Relaxed structures: Fd-3m CoCr2O4(110) on Pnma CaZrO3(001)

1 cell of CoCr2O4(110) on 1 of CaZrO3(001), with [1-10] along [100]; the film is strained by −1.8% and −3.7% in the plane and +2.5% along its normal. The learned potential PET-MAD placed the film on the substrate, for up to three pairs of terminations. DFT then relaxed up to 6 Å on each side of the interface, with the rest of the substrate held and the rest of the film rigid, and the same atoms of each slab alone.

The interface (14 Ca, 14 Co, 28 Cr, 98 O and 14 Zr atoms), relaxed in r2SCAN+rVV10:
168
Lattice="5.7655 0 0 0 7.9986 0 0 0 53.76" pbc="T T F"
O 2.029 0.068 6.639
O 2.03 3.935 6.641
O 5.543 6.001 6.829
Ca 3.173 6.002 7.147
Ca 3.115 2.001 7.361
O 5.495 2.001 7.428
Zr 0.277 4.067 7.467
Zr 0.278 7.933 7.466
O 4.092 4.366 8.569
O 4.093 7.634 8.57
O 1.03 4.343 9.272
O 1.03 7.654 9.271
O 2.599 2 9.594
Zr 2.924 0.001 10.2
Zr 2.924 3.998 10.201
Ca 5.446 5.999 10.184
Ca 0.325 2 10.358
O 3.122 5.999 10.813
O 4.588 0.486 11.355
O 4.587 3.514 11.356
O 1.732 0.454 11.92
O 1.732 3.545 11.92
O 0.239 5.999 12.419
Ca 3.185 2 12.942
Zr 0 0 13.017
Zr 0 3.999 13.017
Ca 2.581 5.999 13.092
O 5.527 2 13.614
O 4.034 4.454 14.113
O 4.034 7.544 14.113
O 1.151 4.454 14.706
O 1.151 7.544 14.706
O 2.644 2 15.205
Ca 5.464 5.999 15.728
Zr 2.883 0 15.803
Zr 2.883 3.999 15.803
Ca 0.302 2 15.877
O 3.122 5.999 16.4
O 4.615 0.454 16.899
O 4.615 3.545 16.899
O 1.732 0.454 17.492
O 1.732 3.545 17.492
O 0.239 5.999 17.991
Ca 3.185 2 18.514
Zr 0 0 18.588
Zr 0 3.999 18.588
Ca 2.581 5.999 18.663
O 5.527 2 19.186
O 4.034 4.454 19.685
O 4.034 7.544 19.685
O 1.133 4.475 20.286
O 1.151 7.505 20.257
O 2.65 2.014 20.785
Ca 5.416 6.011 21.237
Zr 2.841 4.048 21.391
Zr 2.849 7.967 21.369
Ca 0.322 2.012 21.466
O 3.143 6.003 22.007
O 4.62 0.444 22.4
O 4.571 3.54 22.512
O 1.714 0.509 22.992
O 1.695 3.523 23.043
O 0.149 5.968 23.585
Ca 3.335 1.963 23.903
Zr 5.758 4.027 24.108
Zr 5.75 7.923 24.055
O 5.658 1.984 24.455
Ca 2.895 6.172 24.956
O 4.085 0.037 25.264
O 4.115 4.08 25.603
O 1.272 7.95 25.707
O 1.185 3.897 25.847
Cr 1.064 1.82 25.96
Co 4.03 0.792 27.089
O 2.495 2.008 27.245
Cr 2.65 3.998 27.165
Cr 5.467 4.073 27.201
O 2.694 5.915 27.222
O 5.572 2.047 27.306
O 5.351 5.945 27.308
Co 1.113 6.979 27.375
O 1.183 3.961 28.513
O 4.038 4.058 28.515
Cr 4.011 6.019 28.674
Cr 1.153 2.035 28.77
O 1.141 0.096 28.935
O 4.018 7.974 28.867
Cr 2.582 0.018 30.238
Cr 5.453 0.02 30.232
O 2.445 1.983 30.241
O 5.61 1.987 30.229
Co 4.025 3.085 30.21
Co 1.134 4.978 30.202
O 2.72 6.067 30.222
O 5.305 6.066 30.22
O 1.133 0.102 31.582
O 4.016 7.943 31.582
Cr 1.133 2.023 31.723
Cr 4.016 6.022 31.725
O 1.133 3.946 31.865
O 4.016 4.1 31.865
Co 4.015 0.979 33.228
O 2.444 2.094 33.229
O 5.587 2.093 33.229
Cr 2.574 4.023 33.229
Cr 5.458 4.022 33.229
O 2.705 5.952 33.228
O 5.327 5.95 33.229
Co 1.133 7.066 33.229
O 1.133 3.944 34.592
O 4.016 4.101 34.593
Cr 1.133 2.022 34.735
Cr 4.016 6.023 34.733
O 1.133 0.101 34.875
O 4.016 7.945 34.876
Cr 2.575 0.022 36.239
Cr 5.457 0.024 36.239
O 2.445 1.951 36.239
O 5.588 1.952 36.238
Co 4.016 3.067 36.239
Co 1.133 4.979 36.238
O 2.704 6.093 36.239
O 5.327 6.094 36.239
O 1.133 0.102 37.602
O 4.016 7.943 37.602
Cr 1.133 2.023 37.743
Cr 4.016 6.022 37.745
O 1.133 3.946 37.885
O 4.016 4.1 37.885
Co 4.015 0.979 39.248
O 2.444 2.094 39.249
O 5.587 2.093 39.249
Cr 2.574 4.023 39.249
Cr 5.458 4.022 39.249
O 2.705 5.952 39.248
O 5.327 5.95 39.249
Co 1.133 7.066 39.249
O 1.133 3.944 40.612
O 4.016 4.101 40.612
Cr 1.133 2.022 40.755
Cr 4.016 6.023 40.753
O 1.133 0.101 40.895
O 4.016 7.945 40.895
O 2.457 1.963 42.245
O 5.575 1.963 42.246
Co 1.133 5.046 42.214
Co 4.016 3.12 42.283
O 2.738 6.077 42.27
O 5.293 6.078 42.27
Cr 2.56 7.995 42.256
Cr 5.472 7.996 42.255
O 1.133 0.114 43.636
O 4.016 7.958 43.579
Cr 1.133 2.019 43.694
O 1.133 3.929 43.82
Cr 4.018 6.066 43.902
O 4.018 4.076 44.029
Co 4.017 1.14 44.998
O 2.492 2.176 45.237
O 5.541 2.176 45.242
Cr 2.462 4.153 45.198
Cr 5.572 4.153 45.202
O 2.655 5.964 45.238
O 5.38 5.963 45.24
Co 1.135 7.11 45.605
Cr 1.137 1.97 46.605
O 1.136 3.845 46.625
O 1.137 0.303 47.085

The strained slab of Fd-3m CoCr2O4(110) alone (14 Co, 28 Cr and 56 O atoms), relaxed in r2SCAN+rVV10:
98
Lattice="5.7655 0 0 0 7.9986 0 0 0 35.84" pbc="T T F"
O 0.958 0.155 7.275
Cr 0.958 1.867 7.541
O 0.958 3.908 7.582
Co 0.958 7.067 8.784
O 2.27 2.102 8.9
O 5.412 2.102 8.9
Cr 2.326 4.137 8.9
Cr 5.355 4.137 8.9
O 2.488 5.973 9.004
O 5.193 5.974 9.004
Co 3.841 1.124 9.132
O 3.841 4.066 10.186
O 0.958 3.954 10.262
Cr 3.841 6.033 10.339
Cr 0.958 2.018 10.431
O 0.958 0.079 10.562
O 3.84 7.956 10.594
Cr 2.392 0.007 11.918
Cr 5.289 0.007 11.918
O 2.259 1.975 11.901
O 5.422 1.975 11.901
Co 3.84 3.109 11.879
Co 0.958 5 11.916
O 2.549 6.062 11.914
O 5.132 6.062 11.914
O 0.957 0.098 13.264
O 3.841 7.939 13.263
Cr 0.958 2.02 13.404
Cr 3.84 6.018 13.406
O 0.958 3.942 13.547
O 3.84 4.096 13.547
Co 3.84 0.975 14.909
O 2.268 2.091 14.91
O 5.411 2.09 14.91
Cr 2.398 4.019 14.91
Cr 5.282 4.018 14.91
O 2.53 5.948 14.91
O 5.152 5.947 14.91
Co 0.958 7.063 14.91
O 0.958 3.94 16.273
O 3.84 4.097 16.274
Cr 0.958 2.019 16.416
Cr 3.84 6.019 16.414
O 0.958 0.097 16.557
O 3.84 7.941 16.557
Cr 2.399 0.019 17.92
Cr 5.281 0.02 17.92
O 2.269 1.947 17.92
O 5.413 1.949 17.919
Co 3.84 3.063 17.92
Co 0.957 4.975 17.919
O 2.529 6.089 17.92
O 5.151 6.09 17.92
O 0.957 0.098 19.284
O 3.841 7.939 19.283
Cr 0.958 2.02 19.424
Cr 3.84 6.018 19.426
O 0.958 3.942 19.567
O 3.84 4.096 19.567
Co 3.84 0.975 20.929
O 2.268 2.091 20.93
O 5.411 2.09 20.93
Cr 2.398 4.019 20.93
Cr 5.282 4.018 20.93
O 2.53 5.948 20.93
O 5.152 5.947 20.93
Co 0.958 7.063 20.93
O 0.958 3.94 22.293
O 3.84 4.097 22.294
Cr 0.958 2.019 22.436
Cr 3.84 6.019 22.434
O 0.958 0.097 22.577
O 3.84 7.941 22.577
O 2.281 1.959 23.927
O 5.399 1.959 23.927
Co 0.957 5.043 23.896
Cr 2.384 7.992 23.937
Cr 5.297 7.992 23.936
Co 3.84 3.116 23.964
O 2.562 6.073 23.951
O 5.118 6.074 23.951
O 0.958 0.111 25.317
O 3.841 7.954 25.26
Cr 0.958 2.015 25.376
O 0.957 3.925 25.501
Cr 3.842 6.062 25.583
O 3.842 4.072 25.71
Co 3.841 1.136 26.68
O 2.317 2.173 26.919
O 5.366 2.172 26.923
Cr 2.286 4.149 26.879
Cr 5.397 4.149 26.883
O 2.479 5.96 26.919
O 5.205 5.96 26.922
Co 0.959 7.106 27.286
Cr 0.962 1.967 28.287
O 0.961 3.841 28.306
O 0.962 0.299 28.766
